Relaxed structures from a DFT study of the reaction O-SiMe3* + BCl3 → O-BCl2* + SiMe3Cl (inhibitor's displacement; following O-H* + SiMe3(NMe2) → O-SiMe3* + HNMe2; the grafted Si is bonded to one O of the surface) on α-cristobalite SiO2(101) with 4.9 single silanols per nm²

They can include metastable forms and reference structures, such as a clean host or a free molecule. Learned potentials proposed many of the starting structures, and made any amorphous part.

A slab (BC3Cl3H24O64Si33), relaxed in r2SCAN+rVV10 with the first 40 atoms held:
128
Lattice="12.8567 0 0 -2.0524 12.6918 0 0 0 25" pbc="T T F"
H 7.08 2.814 6
H 3.353 5.987 6
H -0.375 9.16 6
H 8.755 12.333 6
H 1.73 0.184 6.474
H 10.859 3.357 6.474
H 7.132 6.53 6.474
H 3.405 9.703 6.474
O 5.86 1.102 7.332
O 2.133 4.275 7.332
O 11.262 7.448 7.332
O 7.535 10.621 7.332
Si 6.589 2.542 7.355
Si 2.862 5.715 7.355
Si -0.866 8.888 7.355
Si 8.264 12.061 7.355
Si 2.254 0.294 7.843
O 9.266 0.518 7.774
Si 11.383 3.467 7.843
O 5.539 3.691 7.774
Si 7.656 6.64 7.843
O 1.812 6.864 7.774
Si 3.929 9.813 7.843
O 10.942 10.037 7.774
O 0 2.816 7.898
O 9.129 5.989 7.898
O 5.402 9.162 7.898
O 1.675 12.335 7.898
Si 5.232 0.017 8.345
O 2.383 1.84 8.29
Si 1.505 3.19 8.345
O 11.512 5.013 8.29
Si 10.634 6.363 8.345
O 7.785 8.186 8.29
Si 6.907 9.536 8.345
O 4.058 11.358 8.29
O 7.806 2.577 8.414
O 4.078 5.75 8.414
O 0.351 8.923 8.414
O 9.48 12.096 8.414
Si 10.776 11.238 8.848
Si 9.108 1.723 8.859
O 10.411 2.676 8.863
Si 5.376 4.895 8.857
O 6.684 5.844 8.864
Si 1.644 8.064 8.852
O 2.953 9.014 8.865
O -0.773 12.187 8.868
O 5.263 0.611 9.846
O 1.529 3.818 9.828
O 10.709 7.014 9.812
O 6.945 10.14 9.845
O 1.389 7.495 10.34
O 10.524 10.663 10.337
O 8.937 1.204 10.38
O 5.171 4.362 10.37
O 9.277 5.247 11.131
O 0.195 2.049 11.243
Si 10.04 6.673 11.224
O 5.449 8.468 11.212
Si 4.647 0.344 11.314
Si 0.899 3.51 11.277
Si 6.269 9.861 11.283
O 1.811 11.619 11.315
O -0.176 4.659 11.643
O 8.956 7.827 11.558
O 3.629 1.555 11.653
O 5.308 11.092 11.657
Si 9.421 1.377 11.92
Si 5.658 4.546 11.905
Si 1.901 7.633 11.868
Si 11.068 10.787 11.854
O 3.377 6.998 11.981
O -0.315 10.16 11.96
O 10.902 0.782 12.131
O 7.15 3.956 12.078
Si 8.691 4.316 12.328
O 2.022 9.175 12.337
O -1.698 12.322 12.339
O 5.817 0.364 12.427
Si 12.463 1.063 12.398
O 9.506 2.933 12.382
O 2.074 3.568 12.384
O 5.755 6.098 12.362
O 11.166 6.693 12.377
Si 4.875 7.459 12.354
O 7.436 9.778 12.42
Si 1.195 10.567 12.387
Si 8.783 8.962 12.683
O 8.389 0.568 12.848
Si 3.387 2.704 12.768
Si -0.385 5.812 12.766
O 0.893 6.798 12.82
O 10.06 9.921 12.799
Si 5.1 12.218 12.814
O 4.654 3.705 12.852
O 8.863 5.204 13.709
O -0.156 1.77 13.847
O 4.93 8.264 13.758
O 1.262 11.241 13.844
H 8.651 6.975 13.885
O 8.596 7.959 14.051
H 0.751 1.745 14.187
O 3.021 2.015 14.197
O -0.742 5.133 14.197
H 9.664 5.065 14.234
H 4.891 10.573 14.309
O 4.95 11.534 14.263
H 3.427 1.163 14.389
H -0.409 4.245 14.367
H 5.491 7.955 14.494
H 0.331 8.39 14.784
H -1.105 9.425 14.825
C -0.152 9.215 15.315
Si 0.941 10.711 15.408
B 8.439 8.266 15.572
H 3.053 9.481 15.692
Cl 8.455 10.079 15.69
H -0.852 12.381 15.722
Cl 6.815 7.521 16.088
C 2.56 10.305 16.216
H 3.241 11.158 16.215
H -0.387 8.859 16.32
C 0.06 12.109 16.261
H 2.728 0.314 16.376
Cl 9.806 7.41 16.412
H 2.408 9.991 17.251
H -0.24 11.799 17.265

A slab (BC3Cl3H24O64Si33), relaxed in r2SCAN+rVV10 with the first 40 atoms held:
128
Lattice="12.8567 0 0 -2.0524 12.6918 0 0 0 25" pbc="T T F"
H 7.08 2.814 6
H 3.353 5.987 6
H -0.375 9.16 6
H 8.755 12.333 6
H 1.73 0.184 6.474
H 10.859 3.357 6.474
H 7.132 6.53 6.474
H 3.405 9.703 6.474
O 5.86 1.102 7.332
O 2.133 4.275 7.332
O 11.262 7.448 7.332
O 7.535 10.621 7.332
Si 6.589 2.542 7.355
Si 2.862 5.715 7.355
Si -0.866 8.888 7.355
Si 8.264 12.061 7.355
Si 2.254 0.294 7.843
O 9.266 0.518 7.774
Si 11.383 3.467 7.843
O 5.539 3.691 7.774
Si 7.656 6.64 7.843
O 1.812 6.864 7.774
Si 3.929 9.813 7.843
O 10.942 10.037 7.774
O 0 2.816 7.898
O 9.129 5.989 7.898
O 5.402 9.162 7.898
O 1.675 12.335 7.898
Si 5.232 0.017 8.345
O 2.383 1.84 8.29
Si 1.505 3.19 8.345
O 11.512 5.013 8.29
Si 10.634 6.363 8.345
O 7.785 8.186 8.29
Si 6.907 9.536 8.345
O 4.058 11.358 8.29
O 7.806 2.577 8.414
O 4.078 5.75 8.414
O 0.351 8.923 8.414
O 9.48 12.096 8.414
Si 1.654 8.066 8.85
Si 10.775 11.236 8.845
Si 9.108 1.718 8.852
O 10.41 2.676 8.866
Si 5.373 4.891 8.854
O 6.681 5.84 8.866
O 2.952 9.026 8.861
O -0.779 12.193 8.867
O 5.268 0.646 9.831
O 1.483 3.84 9.821
O 10.678 6.988 9.833
O 6.936 10.187 9.819
O 8.962 1.131 10.35
O 1.499 7.482 10.344
O 10.533 10.645 10.327
O 5.136 4.325 10.351
O 5.549 8.493 11.246
Si 4.629 0.419 11.295
Si 0.899 3.652 11.304
O 9.215 5.365 11.276
Si 10.033 6.761 11.291
Si 6.3 9.929 11.276
O 1.741 11.73 11.282
O 0.18 2.192 11.389
O 3.631 1.651 11.618
O 9.011 7.97 11.608
O 5.271 11.118 11.637
O -0.141 4.815 11.686
Si 11.094 10.796 11.833
Si 9.422 1.362 11.885
Si 5.686 4.505 11.865
Si 1.997 7.732 11.867
O -0.293 10.159 11.944
O 7.152 3.849 11.983
O 10.918 0.779 12.144
O 3.462 7.106 12.122
O 9.536 2.928 12.243
O 2.126 9.302 12.211
O -1.617 12.372 12.206
Si 12.472 1.042 12.349
O 2.126 3.712 12.345
Si 8.666 4.281 12.338
O 5.828 6.063 12.262
Si 1.21 10.626 12.341
O 5.795 0.415 12.414
O 11.18 6.771 12.427
Si 5.013 7.455 12.378
O 7.479 9.967 12.383
Si 3.382 2.785 12.742
O 8.381 0.58 12.825
Si -0.317 5.975 12.827
O 0.928 7.001 12.822
Si 8.78 9.087 12.757
O 10.08 10.049 12.839
Si 5.071 12.25 12.785
O 4.692 3.719 12.881
O 8.808 4.979 13.803
O 5.243 8.133 13.841
O 1.277 11.254 13.813
O -0.014 1.611 13.928
H 0.944 1.807 14.104
O 2.859 2.084 14.125
H 6.148 8.103 14.182
O 8.411 8.382 14.175
O 4.863 11.576 14.238
O -0.369 5.386 14.318
H 5.034 10.633 14.326
H 8.887 7.58 14.415
H 3.353 1.352 14.511
H 8.843 4.392 14.564
H 11.908 4.654 14.57
H 1.779 8.356 15.112
H 3.254 9.318 15.197
H -0.949 9.593 15.166
Cl 9.152 12.504 15.206
B 12.054 1.411 15.28
Cl 10.833 2.815 15.369
Si 1.218 10.746 15.407
C 2.248 9.211 15.605
H -1.193 11.258 15.7
C -0.555 10.38 15.815
H 2.864 12.486 16
H 3.256 0.337 16.383
C 1.89 12.177 16.389
Cl 0.46 1.536 16.58
H 2.344 8.959 16.665
H -0.655 10.035 16.848
H 2.028 11.904 17.438

A slab (BC3Cl3H24O64Si33), relaxed in r2SCAN+rVV10 with the first 40 atoms held:
128
Lattice="12.8567 0 0 -2.0524 12.6918 0 0 0 25" pbc="T T F"
H 7.08 2.814 6
H 3.353 5.987 6
H -0.375 9.16 6
H 8.755 12.333 6
H 1.73 0.184 6.474
H 10.859 3.357 6.474
H 7.132 6.53 6.474
H 3.405 9.703 6.474
O 5.86 1.102 7.332
O 2.133 4.275 7.332
O 11.262 7.448 7.332
O 7.535 10.621 7.332
Si 6.589 2.542 7.355
Si 2.862 5.715 7.355
Si -0.866 8.888 7.355
Si 8.264 12.061 7.355
Si 2.254 0.294 7.843
O 9.266 0.518 7.774
Si 11.383 3.467 7.843
O 5.539 3.691 7.774
Si 7.656 6.64 7.843
O 1.812 6.864 7.774
Si 3.929 9.813 7.843
O 10.942 10.037 7.774
O 0 2.816 7.898
O 9.129 5.989 7.898
O 5.402 9.162 7.898
O 1.675 12.335 7.898
Si 5.232 0.017 8.345
O 2.383 1.84 8.29
Si 1.505 3.19 8.345
O 11.512 5.013 8.29
Si 10.634 6.363 8.345
O 7.785 8.186 8.29
Si 6.907 9.536 8.345
O 4.058 11.358 8.29
O 7.806 2.577 8.414
O 4.078 5.75 8.414
O 0.351 8.923 8.414
O 9.48 12.096 8.414
Si 10.777 11.238 8.849
Si 9.107 1.724 8.858
O 10.411 2.675 8.863
Si 5.372 4.894 8.852
O 6.683 5.841 8.866
Si 1.645 8.065 8.851
O 2.955 9.014 8.864
O -0.773 12.188 8.866
O 1.534 3.83 9.823
O 10.705 6.988 9.826
O 6.953 10.137 9.841
O 5.278 0.605 9.854
O 5.135 4.337 10.349
O 1.392 7.502 10.338
O 10.54 10.665 10.341
O 8.93 1.213 10.383
O 0.172 2.077 11.215
O 9.255 5.276 11.2
Si 4.647 0.321 11.315
Si 0.897 3.526 11.269
Si 10.062 6.68 11.261
O 5.471 8.469 11.255
Si 6.285 9.863 11.28
O 1.804 11.603 11.27
O -0.16 4.685 11.645
O 9.002 7.865 11.582
O 5.317 11.098 11.627
O 3.64 1.532 11.671
Si 9.42 1.386 11.92
Si 5.642 4.511 11.875
Si 1.918 7.642 11.861
Si 11.088 10.818 11.855
O 7.121 3.874 12.004
O 3.388 6.988 11.956
O -0.309 10.162 11.984
O 10.901 0.791 12.122
Si 8.633 4.308 12.335
O 5.763 6.059 12.321
O 2.061 9.188 12.322
O -1.67 12.364 12.302
Si 12.463 1.088 12.375
O 9.475 2.934 12.412
O 2.073 3.543 12.376
O 11.184 6.676 12.412
Si 4.89 7.421 12.361
O 7.456 9.817 12.408
Si 1.213 10.568 12.374
O 5.795 0.293 12.463
Si 8.811 9.013 12.688
O 8.401 0.549 12.848
Si 3.382 2.689 12.774
O 4.652 3.686 12.848
Si -0.344 5.817 12.801
O 0.902 6.845 12.824
O 10.065 9.996 12.819
Si 5.114 12.199 12.802
O 8.734 5.226 13.697
O -0.178 1.806 13.821
O 5.015 8.047 13.844
O 1.309 11.274 13.808
H 8.674 7.086 13.954
H 4.727 8.949 14.017
O 8.641 8.068 14.085
H 0.726 1.819 14.165
O 3.016 2.022 14.213
O -0.517 5.131 14.247
O 4.97 11.443 14.233
H -0.564 4.17 14.291
H 3.522 1.249 14.483
H 8.491 4.868 14.556
H 5.786 11.24 14.708
H 0.6 8.544 15.061
H -1.53 10.909 15.068
Si 0.931 10.97 15.412
H -0.976 12.541 15.468
B 8.66 8.458 15.604
H 2.253 8.88 15.59
Cl 8.09 10.219 15.626
C 1.206 9.161 15.73
C -0.833 11.48 15.684
H 3.12 11.903 16.076
Cl 10.38 8.274 16.171
H 3.89 0.397 16.382
Cl 7.514 7.298 16.412
C 2.09 12.025 16.415
H -1.129 11.313 16.723
H 0.923 8.902 16.753
H 2.048 11.735 17.468

A slab (BC3Cl3H24O64Si33), relaxed in r2SCAN+rVV10 with the first 40 atoms held:
128
Lattice="12.8567 0 0 -2.0524 12.6918 0 0 0 25" pbc="T T F"
H 7.08 2.814 6
H 3.353 5.987 6
H -0.375 9.16 6
H 8.755 12.333 6
H 1.73 0.184 6.474
H 10.859 3.357 6.474
H 7.132 6.53 6.474
H 3.405 9.703 6.474
O 5.86 1.102 7.332
O 2.133 4.275 7.332
O 11.262 7.448 7.332
O 7.535 10.621 7.332
Si 6.589 2.542 7.355
Si 2.862 5.715 7.355
Si -0.866 8.888 7.355
Si 8.264 12.061 7.355
Si 2.254 0.294 7.843
O 9.266 0.518 7.774
Si 11.383 3.467 7.843
O 5.539 3.691 7.774
Si 7.656 6.64 7.843
O 1.812 6.864 7.774
Si 3.929 9.813 7.843
O 10.942 10.037 7.774
O 0 2.816 7.898
O 9.129 5.989 7.898
O 5.402 9.162 7.898
O 1.675 12.335 7.898
Si 5.232 0.017 8.345
O 2.383 1.84 8.29
Si 1.505 3.19 8.345
O 11.512 5.013 8.29
Si 10.634 6.363 8.345
O 7.785 8.186 8.29
Si 6.907 9.536 8.345
O 4.058 11.358 8.29
O 7.806 2.577 8.414
O 4.078 5.75 8.414
O 0.351 8.923 8.414
O 9.48 12.096 8.414
Si 9.109 1.72 8.848
Si 10.777 11.239 8.842
O 10.408 2.677 8.865
Si 5.377 4.895 8.858
O 6.683 5.846 8.864
Si 1.646 8.064 8.851
O 2.953 9.016 8.866
O -0.773 12.19 8.864
O 1.548 3.828 9.825
O 10.62 6.995 9.834
O 6.972 10.182 9.814
O 5.263 0.587 9.866
O 8.94 1.129 10.341
O 1.42 7.482 10.339
O 10.54 10.651 10.32
O 5.178 4.368 10.374
O 0.164 2.101 11.221
O 5.549 8.431 11.165
Si 6.324 9.849 11.239
Si 4.633 0.325 11.331
Si 0.914 3.533 11.276
O 9.305 5.286 11.319
Si 10.038 6.728 11.317
O 1.768 11.625 11.325
O 5.241 11.012 11.575
O 3.674 1.56 11.71
O -0.125 4.706 11.652
O 9 7.89 11.741
Si 11.091 10.818 11.828
Si 9.473 1.312 11.86
Si 5.704 4.525 11.902
Si 1.955 7.643 11.857
O 7.173 3.891 12.047
O 3.442 7.023 11.971
O -0.321 10.113 11.955
O 10.946 0.7 12.067
O -1.572 12.373 12.225
Si 12.495 1.054 12.347
O 9.539 2.857 12.286
Si 4.956 7.446 12.306
O 2.072 9.192 12.294
O 2.085 3.542 12.391
Si 8.708 4.24 12.41
O 5.799 6.076 12.377
O 11.255 6.767 12.379
O 7.452 9.893 12.377
Si 1.179 10.542 12.383
O 5.811 0.266 12.466
Si 5.138 12.171 12.681
O 8.435 0.465 12.779
Si 3.414 2.725 12.805
Si -0.328 5.859 12.775
O 0.975 6.817 12.841
Si 8.788 9.079 12.822
O 10.039 10.101 12.81
O 4.683 3.721 12.863
O 5.062 8.341 13.684
O -0.163 1.718 13.82
O 8.773 4.842 13.904
O 1.238 11.171 13.855
H 5.044 10.265 13.989
O 5.112 11.243 14.118
H 0.724 1.66 14.197
O -0.677 5.195 14.213
O 3.058 2.097 14.261
H 9.623 5.081 14.285
O 8.59 8.435 14.288
H -0.355 4.307 14.393
H 5.302 7.917 14.514
H 3.705 1.533 14.695
H 8.368 9.063 14.987
H -1.423 9.81 14.964
H 1.147 8.29 15.132
H -1.506 11.548 15.267
Si 0.84 10.726 15.419
Cl 7.553 11.466 15.419
H 2.678 9.074 15.548
B 5.718 11.597 15.526
C -1.011 10.621 15.569
C 1.606 9.064 15.751
Cl 7.216 0.609 15.856
H 2.556 12.283 16.309
H 2.976 0.293 16.412
C 1.506 12.066 16.518
H -1.287 10.427 16.609
Cl 5.026 10.334 16.654
H 1.469 8.776 16.796
H 1.443 11.772 17.568

A slab (C3H24O64Si33), relaxed in r2SCAN+rVV10 with the first 40 atoms held:
124
Lattice="12.8567 0 0 -2.0524 12.6918 0 0 0 25" pbc="T T F"
H 7.08 2.814 6
H 3.353 5.987 6
H -0.375 9.16 6
H 8.755 12.333 6
H 1.73 0.184 6.474
H 10.859 3.357 6.474
H 7.132 6.53 6.474
H 3.405 9.703 6.474
O 5.86 1.102 7.332
O 2.133 4.275 7.332
O 11.262 7.448 7.332
O 7.535 10.621 7.332
Si 6.589 2.542 7.355
Si 2.862 5.715 7.355
Si -0.866 8.888 7.355
Si 8.264 12.061 7.355
Si 2.254 0.294 7.843
O 9.266 0.518 7.774
Si 11.383 3.467 7.843
O 5.539 3.691 7.774
Si 7.656 6.64 7.843
O 1.812 6.864 7.774
Si 3.929 9.813 7.843
O 10.942 10.037 7.774
O 0 2.816 7.898
O 9.129 5.989 7.898
O 5.402 9.162 7.898
O 1.675 12.335 7.898
Si 5.232 0.017 8.345
O 2.383 1.84 8.29
Si 1.505 3.19 8.345
O 11.512 5.013 8.29
Si 10.634 6.363 8.345
O 7.785 8.186 8.29
Si 6.907 9.536 8.345
O 4.058 11.358 8.29
O 7.806 2.577 8.414
O 4.078 5.75 8.414
O 0.351 8.923 8.414
O 9.48 12.096 8.414
Si 9.109 1.72 8.849
Si 1.647 8.065 8.85
Si 10.777 11.239 8.844
O 10.408 2.678 8.863
Si 5.377 4.892 8.854
O 6.68 5.847 8.864
O 2.953 9.017 8.866
O -0.773 12.19 8.865
O 5.266 0.624 9.844
O 1.545 3.843 9.818
O 10.647 7.008 9.824
O 6.93 10.156 9.835
O 8.95 1.134 10.346
O 1.42 7.487 10.341
O 10.547 10.661 10.331
O 5.185 4.32 10.353
O 0.151 2.132 11.219
Si 4.64 0.368 11.308
Si 0.899 3.567 11.263
O 9.229 5.35 11.269
Si 10.011 6.767 11.286
O 5.483 8.516 11.295
Si 6.298 9.916 11.297
O 1.805 11.645 11.299
O -0.141 4.745 11.623
O 5.294 11.136 11.642
O 3.624 1.575 11.657
O 9 7.968 11.654
Si -1.754 10.842 11.836
Si 9.47 1.364 11.863
Si 5.698 4.509 11.879
Si 1.946 7.648 11.861
O 3.419 7.012 12.005
O -0.297 10.162 11.96
O 10.937 0.738 12.108
O 7.169 3.88 12.073
O 9.578 2.929 12.225
O -1.584 12.402 12.229
O 5.81 6.069 12.282
O 2.078 9.202 12.295
O 5.802 0.378 12.437
Si 12.491 1.088 12.351
O 2.069 3.589 12.379
Si 8.702 4.281 12.371
O 11.2 6.77 12.382
Si 4.94 7.424 12.367
O 7.464 9.927 12.414
Si 1.215 10.572 12.359
O 8.426 0.596 12.831
Si 3.386 2.734 12.763
O 4.665 3.715 12.843
Si -0.362 5.882 12.757
O 0.927 6.859 12.841
Si 8.809 9.104 12.8
O 10.07 10.112 12.835
Si 5.115 12.276 12.779
O -0.137 1.759 13.821
O 1.307 11.216 13.831
O 8.826 4.9 13.863
O 5.13 7.987 13.879
H 0.778 1.758 14.137
H 4.734 8.834 14.108
O 3.005 2.072 14.204
H 9.713 5.077 14.199
O -0.707 5.183 14.184
O 4.949 11.583 14.246
H -0.389 4.285 14.325
O 8.694 8.48 14.285
H 7.981 7.856 14.449
H 3.517 1.314 14.502
H 5.725 11.619 14.811
H -0.656 9.008 14.887
H 2.411 8.587 15.13
H -1.37 10.572 15.262
Si 1.105 10.675 15.394
C -0.569 9.882 15.538
H 3.436 9.941 15.652
C 2.462 9.463 15.781
H 2.501 0.211 16.278
H 2.212 12.689 16.308
C 1.253 12.188 16.469
H -0.758 9.547 16.561
H 2.396 9.107 16.812
H 1.204 11.924 17.528

A slab (BCl2H15O64Si32), relaxed in r2SCAN+rVV10 with the first 40 atoms held:
114
Lattice="12.8567 0 0 -2.0524 12.6918 0 0 0 25" pbc="T T F"
H 7.08 2.814 6
H 3.353 5.987 6
H -0.375 9.16 6
H 8.755 12.333 6
H 1.73 0.184 6.474
H 10.859 3.357 6.474
H 7.132 6.53 6.474
H 3.405 9.703 6.474
O 5.86 1.102 7.332
O 2.133 4.275 7.332
O 11.262 7.448 7.332
O 7.535 10.621 7.332
Si 6.589 2.542 7.355
Si 2.862 5.715 7.355
Si -0.866 8.888 7.355
Si 8.264 12.061 7.355
Si 2.254 0.294 7.843
O 9.266 0.518 7.774
Si 11.383 3.467 7.843
O 5.539 3.691 7.774
Si 7.656 6.64 7.843
O 1.812 6.864 7.774
Si 3.929 9.813 7.843
O 10.942 10.037 7.774
O 0 2.816 7.898
O 9.129 5.989 7.898
O 5.402 9.162 7.898
O 1.675 12.335 7.898
Si 5.232 0.017 8.345
O 2.383 1.84 8.29
Si 1.505 3.19 8.345
O 11.512 5.013 8.29
Si 10.634 6.363 8.345
O 7.785 8.186 8.29
Si 6.907 9.536 8.345
O 4.058 11.358 8.29
O 7.806 2.577 8.414
O 4.078 5.75 8.414
O 0.351 8.923 8.414
O 9.48 12.096 8.414
Si 9.107 1.72 8.855
O 10.408 2.676 8.863
Si 5.378 4.893 8.854
O 6.68 5.847 8.863
Si 1.651 8.063 8.853
O 2.95 9.023 8.864
Si 10.776 11.238 8.851
O -0.773 12.189 8.866
O 5.235 0.642 9.837
O 1.523 3.837 9.819
O 10.664 7.01 9.82
O 6.931 10.18 9.821
O 1.468 7.479 10.349
O 10.552 10.666 10.345
O 8.929 1.155 10.357
O 5.188 4.326 10.356
O 0.096 2.156 11.242
O 9.202 5.343 11.221
O 5.446 8.532 11.224
Si 4.589 0.43 11.298
Si 0.856 3.588 11.26
Si 9.984 6.761 11.256
Si 6.248 9.94 11.257
O 1.711 11.721 11.29
O 3.593 1.651 11.648
O -0.177 4.785 11.592
O 8.961 7.965 11.582
O 5.244 11.157 11.586
Si 9.397 1.37 11.896
Si 5.667 4.552 11.889
Si 1.928 7.689 11.889
Si 11.026 10.86 11.879
O 7.137 3.939 12.136
O -0.359 10.221 12.078
O 10.872 0.768 12.151
O 5.788 6.121 12.25
O 3.404 7.104 12.159
O 2.027 9.266 12.24
O 9.511 2.936 12.273
Si 1.173 10.619 12.336
O -1.682 12.419 12.271
O 5.752 0.417 12.418
Si 12.424 1.125 12.386
O 2.021 3.637 12.378
Si 8.683 4.316 12.372
O 11.139 6.779 12.389
Si 4.952 7.495 12.375
O 7.404 9.942 12.388
Si -0.401 5.908 12.742
Si 8.72 9.072 12.742
O 8.34 0.588 12.832
Si 3.342 2.793 12.774
O 0.872 6.904 12.828
O 9.988 10.074 12.838
Si 5.036 12.257 12.764
O 4.618 3.783 12.85
O -0.186 1.812 13.843
O 8.908 5.029 13.822
O 5.192 8.19 13.829
O 1.353 11.302 13.815
O 8.373 8.327 14.147
H 0.724 1.787 14.172
O 2.939 2.147 14.206
H 9.804 4.969 14.18
O -0.75 5.186 14.158
H 6.098 8.152 14.168
O 4.788 11.523 14.185
H -0.372 4.315 14.323
H 8.703 7.429 14.269
H 4.983 10.582 14.259
H 3.499 1.498 14.651
B 1.884 11.074 15.018
Cl 2.359 9.48 15.567
Cl 2.043 12.434 16.138

A slab (BCl2H15O64Si32), relaxed in r2SCAN+rVV10 with the first 40 atoms held:
114
Lattice="12.8567 0 0 -2.0524 12.6918 0 0 0 25" pbc="T T F"
H 7.08 2.814 6
H 3.353 5.987 6
H -0.375 9.16 6
H 8.755 12.333 6
H 1.73 0.184 6.474
H 10.859 3.357 6.474
H 7.132 6.53 6.474
H 3.405 9.703 6.474
O 5.86 1.102 7.332
O 2.133 4.275 7.332
O 11.262 7.448 7.332
O 7.535 10.621 7.332
Si 6.589 2.542 7.355
Si 2.862 5.715 7.355
Si -0.866 8.888 7.355
Si 8.264 12.061 7.355
Si 2.254 0.294 7.843
O 9.266 0.518 7.774
Si 11.383 3.467 7.843
O 5.539 3.691 7.774
Si 7.656 6.64 7.843
O 1.812 6.864 7.774
Si 3.929 9.813 7.843
O 10.942 10.037 7.774
O 0 2.816 7.898
O 9.129 5.989 7.898
O 5.402 9.162 7.898
O 1.675 12.335 7.898
Si 5.232 0.017 8.345
O 2.383 1.84 8.29
Si 1.505 3.19 8.345
O 11.512 5.013 8.29
Si 10.634 6.363 8.345
O 7.785 8.186 8.29
Si 6.907 9.536 8.345
O 4.058 11.358 8.29
O 7.806 2.577 8.414
O 4.078 5.75 8.414
O 0.351 8.923 8.414
O 9.48 12.096 8.414
Si 1.646 8.063 8.848
Si 10.779 11.239 8.848
Si 9.107 1.72 8.855
O 10.408 2.675 8.863
Si 5.377 4.893 8.855
O 6.68 5.847 8.864
O 2.952 9.017 8.867
O -0.772 12.191 8.865
O 5.247 0.638 9.838
O 1.539 3.843 9.815
O 10.658 7.01 9.821
O 6.945 10.149 9.837
O 1.41 7.475 10.333
O 10.572 10.667 10.341
O 8.931 1.153 10.356
O 5.182 4.336 10.361
O 0.126 2.135 11.211
O 9.226 5.328 11.229
Si 4.627 0.39 11.305
Si 0.88 3.567 11.255
Si 10.002 6.751 11.267
O 5.493 8.499 11.274
Si 6.305 9.905 11.295
O 1.792 11.658 11.288
O -0.162 4.747 11.604
O 8.983 7.948 11.623
O 5.299 11.124 11.622
O 3.601 1.58 11.675
Si 9.425 1.358 11.888
Si 5.673 4.525 11.894
Si 1.921 7.634 11.857
Si 11.072 10.863 11.866
O 3.395 7.001 12.013
O 10.904 0.754 12.116
O 7.149 3.918 12.103
O -0.314 10.212 12.051
O 9.53 2.923 12.275
O 5.769 6.082 12.321
O 2.057 9.198 12.257
Si 1.223 10.567 12.329
O -1.628 12.422 12.259
O 5.798 0.397 12.417
Si 12.453 1.113 12.361
O 2.048 3.599 12.37
Si 8.692 4.298 12.367
O 11.174 6.758 12.381
Si 4.91 7.449 12.353
O 7.454 9.896 12.429
O 8.387 0.568 12.838
Si 3.357 2.744 12.779
O 4.642 3.722 12.849
Si -0.387 5.87 12.751
O 0.901 6.85 12.835
Si 8.798 9.061 12.794
O 10.036 10.103 12.832
Si 5.079 12.241 12.777
O -0.176 1.816 13.815
O 8.864 5.001 13.827
O 5.041 8.215 13.784
O 1.404 11.25 13.81
H 0.727 1.778 14.163
O 2.95 2.121 14.221
H 9.76 5.014 14.189
O -0.738 5.15 14.167
O 8.689 8.367 14.246
O 4.803 11.53 14.207
H -0.417 4.25 14.297
H 8.487 7.427 14.281
H 5.195 10.662 14.353
H 4.65 7.815 14.564
H 3.501 1.461 14.66
B 1.903 11.033 15.025
Cl 2.298 9.428 15.627
Cl 2.08 12.399 16.131

A slab (BCl2H15O64Si32), relaxed in r2SCAN+rVV10 with the first 40 atoms held:
114
Lattice="12.8567 0 0 -2.0524 12.6918 0 0 0 25" pbc="T T F"
H 7.08 2.814 6
H 3.353 5.987 6
H -0.375 9.16 6
H 8.755 12.333 6
H 1.73 0.184 6.474
H 10.859 3.357 6.474
H 7.132 6.53 6.474
H 3.405 9.703 6.474
O 5.86 1.102 7.332
O 2.133 4.275 7.332
O 11.262 7.448 7.332
O 7.535 10.621 7.332
Si 6.589 2.542 7.355
Si 2.862 5.715 7.355
Si -0.866 8.888 7.355
Si 8.264 12.061 7.355
Si 2.254 0.294 7.843
O 9.266 0.518 7.774
Si 11.383 3.467 7.843
O 5.539 3.691 7.774
Si 7.656 6.64 7.843
O 1.812 6.864 7.774
Si 3.929 9.813 7.843
O 10.942 10.037 7.774
O 0 2.816 7.898
O 9.129 5.989 7.898
O 5.402 9.162 7.898
O 1.675 12.335 7.898
Si 5.232 0.017 8.345
O 2.383 1.84 8.29
Si 1.505 3.19 8.345
O 11.512 5.013 8.29
Si 10.634 6.363 8.345
O 7.785 8.186 8.29
Si 6.907 9.536 8.345
O 4.058 11.358 8.29
O 7.806 2.577 8.414
O 4.078 5.75 8.414
O 0.351 8.923 8.414
O 9.48 12.096 8.414
Si 10.777 11.238 8.849
Si 9.107 1.719 8.854
O 10.408 2.676 8.863
Si 5.378 4.892 8.854
O 6.68 5.848 8.863
Si 1.651 8.064 8.852
O 2.95 9.024 8.864
O -0.774 12.189 8.866
O 5.237 0.645 9.835
O 1.52 3.837 9.82
O 10.659 7.011 9.821
O 6.931 10.183 9.82
O 1.471 7.481 10.349
O 10.554 10.66 10.341
O 8.931 1.147 10.353
O 5.192 4.323 10.355
O 9.201 5.35 11.233
O 5.453 8.536 11.228
Si 4.59 0.436 11.297
O 0.089 2.169 11.254
Si 0.856 3.596 11.265
Si 9.983 6.768 11.26
Si 6.25 9.946 11.257
O 1.713 11.727 11.288
O 3.593 1.656 11.645
O -0.169 4.8 11.599
O 8.963 7.974 11.589
O 5.243 11.162 11.586
Si 9.402 1.365 11.89
Si 5.673 4.55 11.888
Si 1.937 7.696 11.886
Si 11.035 10.862 11.872
O 10.875 0.759 12.148
O 7.141 3.935 12.138
O -0.353 10.22 12.074
O 5.795 6.12 12.244
O 3.41 7.107 12.158
O 2.039 9.273 12.234
O 9.518 2.933 12.255
Si 1.179 10.622 12.333
O -1.67 12.422 12.251
O 5.754 0.427 12.416
Si 12.426 1.122 12.387
O 2.023 3.643 12.381
Si 8.689 4.31 12.375
O 11.142 6.791 12.389
Si 4.96 7.494 12.376
O 7.408 9.955 12.387
Si -0.396 5.926 12.745
Si 8.724 9.088 12.744
O 8.343 0.589 12.83
Si 3.345 2.797 12.774
O 4.622 3.786 12.85
O 0.879 6.918 12.83
O 9.996 10.084 12.837
Si 5.035 12.263 12.762
O 8.919 4.999 13.834
O 5.202 8.181 13.832
O 1.356 11.303 13.813
O -0.186 1.782 13.853
H 0.725 1.763 14.179
O 2.947 2.149 14.206
H 9.818 4.941 14.184
O -0.752 5.219 14.167
H 6.108 8.142 14.169
O 8.368 8.359 14.155
O 4.776 11.533 14.184
H 8.753 7.493 14.325
H 5.007 10.602 14.274
H -0.306 4.397 14.392
H 3.508 1.499 14.648
B 1.89 11.077 15.015
Cl 2.367 9.484 15.567
Cl 2.048 12.439 16.134
